Relaxed surfaces of HgZnTe2 (P-4m2)

Miller indices refer to the conventional cell with roughly a = 4.4 Å, c = 6.3 Å. A slab's termination, or an adsorbate's site, needn't be the most stable one. Unless it was free, the lattice is the bulk crystal's, which may come from another functional.

A (112) slab (7 Hg, 14 Te and 7 Zn atoms), relaxed in PBEsol:
28
Lattice="6.268 0 0 0 8.8994 0 0 0 27.7977" pbc="T T F"
Te 4.789 2.139 6.931
Te 4.524 6.869 7.128
Hg 5.854 4.544 7.74
Zn 5.926 0.012 7.86
Hg 3.283 2.308 9.267
Zn 3.224 6.73 9.395
Te 1.683 8.884 9.443
Te 1.663 4.595 9.565
Te 4.779 6.645 11.559
Hg 0.024 0.107 11.719
Te 4.73 2.418 11.732
Zn 0.085 4.509 11.696
Te 1.646 4.448 13.812
Zn 3.202 2.312 13.899
Hg 3.235 6.762 13.899
Te 1.646 0.177 13.986
Zn 0.085 0.115 16.102
Te 4.73 2.207 16.066
Hg 0.024 4.518 16.079
Te 4.779 6.879 16.239
Te 1.663 0.03 18.233
Te 1.683 4.64 18.355
Zn 3.224 6.795 18.403
Hg 3.283 2.317 18.531
Zn 5.926 4.613 19.938
Hg 5.854 0.081 20.058
Te 4.524 6.655 20.67
Te 4.789 2.485 20.867

A (100) slab (4 Hg, 8 Te and 4 Zn atoms), relaxed in PBEsol with the first 8 atoms held:
16
Lattice="4.4321 0 0 0 6.3175 0 0 0 29.7725" pbc="T T F"
Hg 0 0 11.562
Te 2.216 1.714 11.562
Zn 2.216 3.159 13.778
Te 0 4.604 13.778
Hg 0 0 15.994
Te 2.216 1.714 15.994
Zn 2.216 3.159 18.21
Te 0 4.604 18.21
Te 2.216 1.849 6.991
Hg 0 0.416 7.716
Zn 2.216 3.092 9.282
Te 0 4.556 9.369
Te 2.216 1.632 20.355
Hg 0 6.2 20.562
Zn 2.216 3.562 22.078
Te 0 4.669 22.894

A (001) slab (4 Hg, 8 Te and 4 Zn atoms), relaxed in PBEsol:
16
Lattice="6.268 0 0 0 6.268 0 0 0 26.8951" pbc="T T F"
Hg 0 0 8.496
Te 1.846 1.846 8.767
Te 4.422 4.422 8.767
Zn 3.134 0 10.273
Zn 0 3.134 10.273
Te 4.777 1.491 11.743
Te 1.491 4.777 11.743
Hg 3.134 3.134 13.263
Hg 0 0 13.632
Te 1.643 1.643 15.152
Te 4.625 4.625 15.152
Zn 3.134 0 16.622
Zn 0 3.134 16.622
Te 4.98 1.288 18.128
Te 1.288 4.98 18.128
Hg 3.134 3.134 18.399

A (110) slab (5 Hg, 10 Te and 5 Zn atoms), relaxed in PBEsol with the first 10 atoms held:
20
Lattice="6.268 0 0 0 6.3175 0 0 0 29.93" pbc="T T F"
Te 4.701 1.714 11.831
Te 1.567 4.604 11.831
Hg 0 0 13.398
Zn 3.134 3.159 13.398
Te 1.567 1.714 14.965
Te 4.701 4.604 14.965
Hg 3.134 0 16.532
Zn 0 3.159 16.532
Te 4.701 1.714 18.099
Te 1.567 4.604 18.099
Hg 0 0 8.382
Te 1.734 1.943 8.625
Te 4.534 4.374 8.625
Hg 3.134 0 10.221
Zn 0 3.159 10.262
Hg 0 0 19.716
Zn 3.134 3.159 19.658
Te 1.833 1.517 21.303
Zn 0 3.159 21.259
Te 4.435 4.801 21.303
